Relaxed structures: P63/mmc Ti2AlN(0001) on P42/ncm AuI(001)

12 cells of Ti2AlN(0001) on 5 of AuI(001), with [11-20] along [110]; the film is strained by +1.7% and −2.2% in the plane and +0.2% along its normal. The learned potential PET-MAD placed the film on the substrate, for up to three pairs of terminations. DFT then relaxed up to 6 Å on each side of the interface, with the rest of the substrate held and the rest of the film rigid, and the same atoms of each slab alone.

The interface (24 Al, 30 Au, 30 I, 24 N and 48 Ti atoms), relaxed in r2SCAN+rVV10:
156
Lattice="4.2777 4.2777 0 -12.8331 8.5554 0 0 0 46.08" pbc="T T F"
I 0 2.143 6.748
I -8.555 6.42 6.748
I -4.277 6.42 6.748
I 0 6.42 6.748
I -8.555 10.698 6.748
Au 1.066 1.072 8.913
Au -1.066 3.21 8.914
Au 3.212 3.21 8.914
Au -7.489 5.35 8.913
Au -3.212 5.35 8.913
Au 1.066 5.35 8.913
Au -9.621 7.488 8.914
Au -5.343 7.488 8.914
Au -1.066 7.488 8.914
Au -7.489 9.627 8.913
I -6.417 4.278 11.074
I -2.139 4.278 11.074
I 2.139 4.278 11.074
I -10.694 8.555 11.074
I -6.417 8.555 11.074
I 0 2.139 13.781
I -8.555 6.417 13.781
I -4.278 6.417 13.781
I 0 6.417 13.781
I -8.555 10.694 13.781
Au -1.069 1.069 15.927
Au -3.208 3.208 15.927
Au 1.069 3.208 15.927
Au -5.347 5.347 15.927
Au -1.069 5.347 15.927
Au -7.486 7.486 15.927
Au -3.208 7.486 15.927
Au -9.625 9.625 15.927
Au -5.347 9.625 15.927
Au -7.486 11.764 15.927
I -6.417 4.278 18.073
I -2.139 4.278 18.073
I 2.139 4.278 18.073
I -10.694 8.555 18.073
I -6.417 8.555 18.073
I -0.003 2.132 20.59
I -8.576 6.429 20.63
I 0.017 6.397 20.613
I -8.572 10.701 20.604
I -4.275 6.404 20.68
Au -1.061 3.215 22.747
Au 3.147 3.21 22.738
Au -7.496 5.313 22.742
Au -3.13 5.252 22.741
Au 1.116 5.295 22.736
Au -9.68 7.542 22.738
Au -5.419 7.534 22.746
Au -1.083 7.458 22.746
Au -11.785 9.592 22.739
Au -7.492 9.641 22.751
I -6.398 4.291 24.908
I -6.499 8.534 24.943
I -10.721 8.566 24.944
I -2.16 4.184 24.968
I 2.14 4.261 24.957
Al 1.344 1.857 28.202
Al -1.458 2.545 28.203
Al -4.308 3.268 28.194
Al 3.539 3.99 28.198
Al 0.666 4.733 28.207
Al -2.202 5.428 28.202
Al -5.026 6.124 28.191
Al -7.9 6.836 28.189
Al -10.743 7.535 28.196
Al -2.91 8.266 28.204
Al -5.731 8.996 28.198
Al -8.605 9.722 28.197
Ti 0.169 3.07 30.42
Ti -2.683 3.777 30.406
Ti -5.535 4.491 30.403
Ti 2.309 5.203 30.411
Ti -0.549 5.917 30.419
Ti -3.398 6.632 30.417
Ti -6.25 7.342 30.402
Ti -9.1 8.058 30.407
Ti -11.952 8.767 30.409
Ti -4.112 9.482 30.415
Ti -6.962 10.195 30.41
Ti -9.819 10.907 30.413
N -0.308 1.402 31.592
N -3.161 2.115 31.591
N 1.829 3.542 31.593
N -1.024 4.255 31.593
N -3.875 4.966 31.59
N -6.725 5.681 31.588
N -9.577 6.395 31.591
N -1.736 7.109 31.592
N -4.59 7.818 31.591
N -7.44 8.531 31.588
N -10.29 9.245 31.589
N -8.153 11.382 31.59
Ti 1.352 1.877 32.757
Ti -1.501 2.592 32.757
Ti -4.352 3.307 32.756
Ti 3.491 4.018 32.757
Ti 0.639 4.731 32.758
Ti -2.214 5.444 32.758
Ti -5.066 6.156 32.755
Ti -7.916 6.87 32.754
Ti -10.768 7.582 32.755
Ti -2.926 8.296 32.756
Ti -5.779 9.008 32.755
Ti -8.629 9.72 32.755
Al 0.138 3.094 34.981
Al -2.713 3.807 34.981
Al -5.565 4.52 34.981
Al 2.277 5.233 34.981
Al -0.575 5.946 34.981
Al -3.426 6.658 34.981
Al -6.278 7.371 34.981
Al -9.13 8.084 34.981
Al -11.982 8.797 34.981
Al -4.139 9.51 34.981
Al -6.991 10.223 34.981
Al -9.843 10.936 34.981
Ti 1.338 1.893 37.202
Ti -1.514 2.606 37.202
Ti -4.366 3.319 37.202
Ti 3.476 4.032 37.202
Ti 0.625 4.745 37.202
Ti -2.227 5.458 37.202
Ti -5.079 6.171 37.202
Ti -7.931 6.884 37.202
Ti -10.783 7.597 37.202
Ti -2.94 8.31 37.202
Ti -5.792 9.023 37.202
Ti -8.644 9.736 37.202
N -0.323 1.415 38.361
N -3.174 2.128 38.361
N 1.816 3.554 38.361
N -1.035 4.267 38.361
N -3.887 4.98 38.361
N -6.739 5.693 38.361
N -9.591 6.406 38.361
N -1.748 7.119 38.361
N -4.6 7.832 38.361
N -7.452 8.545 38.361
N -10.304 9.258 38.361
N -8.165 11.396 38.361
Ti 0.153 3.074 39.52
Ti -2.699 3.787 39.52
Ti -5.551 4.5 39.52
Ti 2.291 5.213 39.52
Ti -0.56 5.926 39.52
Ti -3.412 6.639 39.52
Ti -6.264 7.352 39.52
Ti -9.116 8.065 39.52
Ti -11.968 8.778 39.52
Ti -4.125 9.491 39.52
Ti -6.977 10.204 39.52
Ti -9.829 10.917 39.52

The strained slab of P63/mmc Ti2AlN(0001) alone (24 Al, 24 N and 48 Ti atoms), relaxed in r2SCAN+rVV10:
96
Lattice="4.2777 4.2777 0 -12.8331 8.5554 0 0 0 25.6" pbc="T T F"
Al 1.381 1.848 7.129
Al -1.471 2.561 7.129
Al -4.323 3.274 7.129
Al 3.519 3.987 7.129
Al 0.668 4.7 7.129
Al -2.184 5.413 7.128
Al -5.036 6.126 7.129
Al -7.888 6.839 7.129
Al -10.74 7.552 7.129
Al -2.897 8.265 7.129
Al -5.749 8.977 7.129
Al -8.601 9.69 7.128
Ti 0.171 3.056 9.348
Ti -2.681 3.769 9.348
Ti -5.532 4.482 9.348
Ti 2.31 5.195 9.348
Ti -0.542 5.908 9.348
Ti -3.394 6.621 9.348
Ti -6.245 7.334 9.348
Ti -9.097 8.047 9.348
Ti -11.949 8.76 9.348
Ti -4.107 9.473 9.348
Ti -6.958 10.186 9.348
Ti -9.81 10.899 9.348
N -0.305 1.393 10.532
N -3.157 2.106 10.532
N 1.834 3.532 10.532
N -1.018 4.244 10.532
N -3.87 4.957 10.532
N -6.722 5.67 10.532
N -9.574 6.383 10.532
N -1.731 7.096 10.532
N -4.583 7.809 10.532
N -7.435 8.522 10.532
N -10.287 9.235 10.532
N -8.148 11.374 10.532
Ti 1.357 1.868 11.697
Ti -1.495 2.581 11.697
Ti -4.347 3.294 11.697
Ti 3.495 4.007 11.697
Ti 0.644 4.72 11.697
Ti -2.208 5.433 11.697
Ti -5.06 6.146 11.697
Ti -7.912 6.859 11.697
Ti -10.764 7.572 11.697
Ti -2.921 8.285 11.697
Ti -5.773 8.998 11.697
Ti -8.625 9.711 11.697
Al 0.146 3.079 13.919
Al -2.705 3.792 13.919
Al -5.557 4.505 13.919
Al 2.285 5.218 13.919
Al -0.566 5.931 13.919
Al -3.418 6.644 13.919
Al -6.27 7.357 13.919
Al -9.122 8.07 13.919
Al -11.974 8.783 13.919
Al -4.131 9.496 13.919
Al -6.983 10.209 13.919
Al -9.835 10.922 13.919
Ti 1.346 1.879 16.14
Ti -1.506 2.592 16.14
Ti -4.358 3.305 16.14
Ti 3.485 4.018 16.14
Ti 0.633 4.731 16.14
Ti -2.219 5.444 16.14
Ti -5.071 6.157 16.14
Ti -7.923 6.869 16.14
Ti -10.774 7.582 16.14
Ti -2.932 8.295 16.14
Ti -5.784 9.008 16.14
Ti -8.636 9.721 16.14
N -0.314 1.401 17.299
N -3.166 2.114 17.299
N 1.825 3.539 17.299
N -1.027 4.252 17.299
N -3.879 4.965 17.299
N -6.731 5.678 17.299
N -9.583 6.391 17.299
N -1.74 7.104 17.299
N -4.592 7.817 17.299
N -7.444 8.53 17.299
N -10.296 9.243 17.299
N -8.157 11.382 17.299
Ti 0.161 3.06 18.458
Ti -2.691 3.773 18.458
Ti -5.543 4.486 18.458
Ti 2.3 5.199 18.458
Ti -0.552 5.912 18.458
Ti -3.404 6.625 18.458
Ti -6.256 7.338 18.458
Ti -9.108 8.051 18.458
Ti -11.959 8.763 18.458
Ti -4.117 9.476 18.458
Ti -6.969 10.189 18.458
Ti -9.82 10.902 18.458
